Relaxed structures from a DFT study of a Si dangling bond (backed by three C) near the interface of SiO2 on 4H-SiC(11-20)

They can include metastable forms and reference structures, such as a clean host or a free molecule. Learned potentials proposed many of the starting structures, and made any amorphous part.

A reaction's end (C80H4O57Si106), relaxed in HSE06:
247
Lattice="10.6618 0 0 0 10.0772 0 0.455 0.5969 26.1351" pbc="T T T"
H 9.342 1.946 0.125
C 8.292 2.046 0.507
Si 6.102 2.688 0.545
Si 2.798 0.148 0.636
C 2.831 2.072 0.602
C 6.399 9.516 0.62
Si 8.108 0.153 0.74
Si 4.575 5.191 0.732
C 4.551 7.078 0.668
Si 6.344 7.618 0.686
Si 1.048 2.644 0.803
C 0.938 4.531 0.801
C 6.338 4.587 0.821
Si 9.92 5.341 0.809
C 10.052 7.208 0.755
C 1.072 9.51 0.763
Si 1.175 7.665 0.907
Si 0.127 0.165 2.242
Si 5.445 0.16 2.164
C 5.493 2.041 2.248
Si 3.718 2.662 2.197
Si 9.017 2.733 2.2
C 7.274 7.098 2.237
C 3.673 9.614 2.204
C 0.123 2.054 2.284
C 3.69 4.549 2.252
C 9.024 4.614 2.289
Si 1.919 5.16 2.307
Si 7.239 5.204 2.31
Si 3.723 7.712 2.26
Si 9.049 7.755 2.252
C 9.016 9.642 2.25
C 1.988 7.03 2.387
C 2.806 2.056 3.748
C 8.133 2.079 3.744
C 6.355 9.615 3.727
Si 2.805 0.164 3.756
Si 8.125 0.187 3.774
Si 1.024 2.676 3.81
Si 6.352 2.681 3.773
C 1.021 4.558 3.832
C 6.351 4.569 3.822
Si 4.583 5.196 3.79
Si 9.915 5.208 3.822
C 4.616 7.096 3.782
C 9.922 7.107 3.796
Si 1.041 7.716 3.836
Si 6.383 7.729 3.772
C 1.031 9.606 3.775
Si 0.136 0.165 5.317
Si 5.467 0.168 5.287
C 0.133 2.055 5.335
C 5.47 2.059 5.319
Si 3.695 2.68 5.299
Si 9.021 2.689 5.307
C 3.692 4.571 5.324
C 9.022 4.576 5.342
Si 1.92 5.2 5.349
Si 7.246 5.205 5.34
C 7.258 7.102 5.316
Si 3.705 7.721 5.314
Si 9.028 7.73 5.325
C 3.693 9.61 5.297
C 9.017 9.62 5.308
C 1.928 7.096 5.357
Si 2.803 0.166 6.839
Si 8.13 0.17 6.846
C 2.8 2.06 6.837
C 8.13 2.063 6.845
C 4.591 7.098 6.845
Si 6.364 7.726 6.847
C 6.355 9.614 6.833
Si 1.023 2.684 6.869
Si 6.353 2.684 6.856
C 1.027 4.572 6.878
C 6.358 4.574 6.87
Si 4.585 5.204 6.858
Si 9.915 5.208 6.868
C 9.92 7.104 6.859
Si 1.034 7.725 6.875
C 1.025 9.614 6.855
C 5.462 2.062 8.395
C 10.791 2.064 8.409
Si 3.685 2.684 8.376
Si 9.017 2.688 8.389
C 3.694 4.573 8.392
C 9.025 4.577 8.396
Si 1.921 5.206 8.408
Si 7.251 5.207 8.398
C 1.925 7.101 8.402
C 7.256 7.102 8.382
Si 3.7 7.723 8.377
Si 9.029 7.728 8.39
C 3.689 9.612 8.377
C 9.018 9.617 8.382
Si 5.464 10.245 8.376
Si 10.794 10.248 8.392
C 2.79 2.057 9.902
C 8.122 2.065 9.925
Si 6.347 2.687 9.936
C 1.033 4.576 9.944
C 6.364 4.576 9.934
Si 4.589 5.204 9.926
Si 9.921 5.209 9.923
C 4.597 7.097 9.899
C 9.928 7.104 9.921
Si 1.036 7.729 9.932
Si 6.37 7.727 9.913
C 1.016 9.621 9.931
C 6.349 9.617 9.915
Si 2.794 10.242 9.915
Si 8.126 10.247 9.917
Si 1.016 2.689 9.951
Si 3.67 2.68 11.431
C 7.285 7.105 11.44
Si 3.708 7.714 11.425
C 9.01 9.623 11.45
Si 5.445 10.252 11.45
C 5.446 2.067 11.477
C 10.774 2.081 11.509
Si 9.004 2.692 11.46
C 3.699 4.563 11.459
C 9.037 4.58 11.454
Si 1.934 5.211 11.476
Si 7.261 5.208 11.463
C 1.934 7.104 11.459
Si 9.055 7.736 11.456
C 3.681 9.604 11.451
Si 10.784 10.259 11.47
C 2.735 2.036 12.908
C 4.654 7.037 12.894
Si 6.387 7.742 12.948
C 8.085 2.049 12.991
Si 6.331 2.688 13.032
C 1.083 4.623 13.046
C 6.381 4.572 13.015
Si 4.601 5.16 13
Si 9.953 5.233 12.965
C 9.958 7.115 12.997
Si 1.077 7.746 13.007
C 1.001 9.622 13.003
C 6.307 9.632 12.981
Si 2.767 10.234 12.983
Si 8.085 10.229 12.98
Si 1.018 2.725 13.058
Si 3.57 2.598 14.427
Si 8.979 2.735 14.435
Si 3.862 7.687 14.389
C 9.037 4.615 14.471
Si 7.286 5.306 14.491
C 2.08 7.212 14.526
C 7.264 7.165 14.496
Si 9.024 7.705 14.518
C 3.716 9.529 14.479
C 8.989 9.561 14.459
Si 10.698 10.222 14.501
C 5.357 2.047 14.558
C 10.724 2.043 14.585
C 3.726 4.501 14.581
Si 1.995 5.332 14.59
Si 5.446 10.227 14.568
H 8.496 9.938 15.362
H 2.879 2.088 15.627
O 4.76 7.274 15.725
O 0.963 5.067 15.816
O 9.701 6.928 15.842
O 3.059 9.485 15.786
O 6.201 9.474 15.82
O 5.477 2.697 15.853
O 6.43 5.014 15.851
Si 10.02 5.321 15.902
O 0.563 9.47 15.851
O 8.462 2.346 15.959
O 0.34 2.443 15.97
Si 4.989 4.283 15.979
Si 6.294 7.83 15.964
Si 1.786 8.416 15.951
Si 9.695 2.818 16.929
O 9.609 4.435 17.206
O 1.662 7.63 17.345
O 4.355 4.601 17.416
O 6.927 7.508 17.425
O 9.706 2.087 18.332
Si 1.708 7.807 18.945
Si 7.141 8.133 18.916
Si 4.528 4.276 18.979
O 8.581 8.885 18.986
O 3.282 8.043 19.237
O 5.83 9.058 19.153
O 3.994 2.803 19.275
O 0.602 8.926 19.34
O 6.084 4.338 19.377
O 3.682 10.435 19.634
O 1.37 6.489 19.83
Si 9.315 2.134 19.893
O 3.696 5.308 19.87
Si 4.383 9.03 19.867
Si 9.815 9.225 20
O 7.765 2.486 20.106
O 7.176 7.083 20.134
Si 3.29 1.756 20.249
O 1.703 2.024 20.262
O 9.67 0.681 20.448
Si 6.866 3.704 20.642
O 10.156 3.218 20.737
Si 2.438 5.721 20.785
Si 0.977 3.005 21.317
O 7.721 4.877 21.328
O 1.713 4.433 21.416
O 9.725 8.437 21.398
O 4.578 8.661 21.425
Si 7.16 6.363 21.581
O 3.713 1.806 21.801
O 5.837 3.21 21.759
O 3.009 6.624 22.005
O 5.645 6.375 22.158
Si 4.394 7.377 22.387
Si 4.995 2.207 22.677
O 8.099 7.025 22.714
O 0.995 2.336 22.801
Si 8.982 8.368 22.821
O 5.86 0.902 23.012
O 7.985 9.591 23.142
Si 7.153 0.644 23.939
O 8.027 2.019 23.931
O 4.386 7.885 23.916
O 4.527 2.923 24.029
O 10.125 8.274 23.972
O 9.996 3.732 24.093
Si 0.843 3.152 24.183
O 2.216 4.017 24.381
O 7.579 4.636 24.399
Si 8.534 3.33 24.702
Si 3.656 3.663 25.144
Si 3.956 8.345 25.391
Si 10.3 8.955 25.42
O 6.468 10.414 25.394
Si 7.765 5.81 25.536
O 7.465 7.43 25.49
O 3.859 9.981 25.496
O 9.131 10.069 25.547
O 4.294 5.11 25.553
O 0.948 9.953 25.56
O 0.773 2.465 25.662
O 9.371 5.626 25.714
O 2.469 7.742 25.723
H 1.919 5.525 26.066
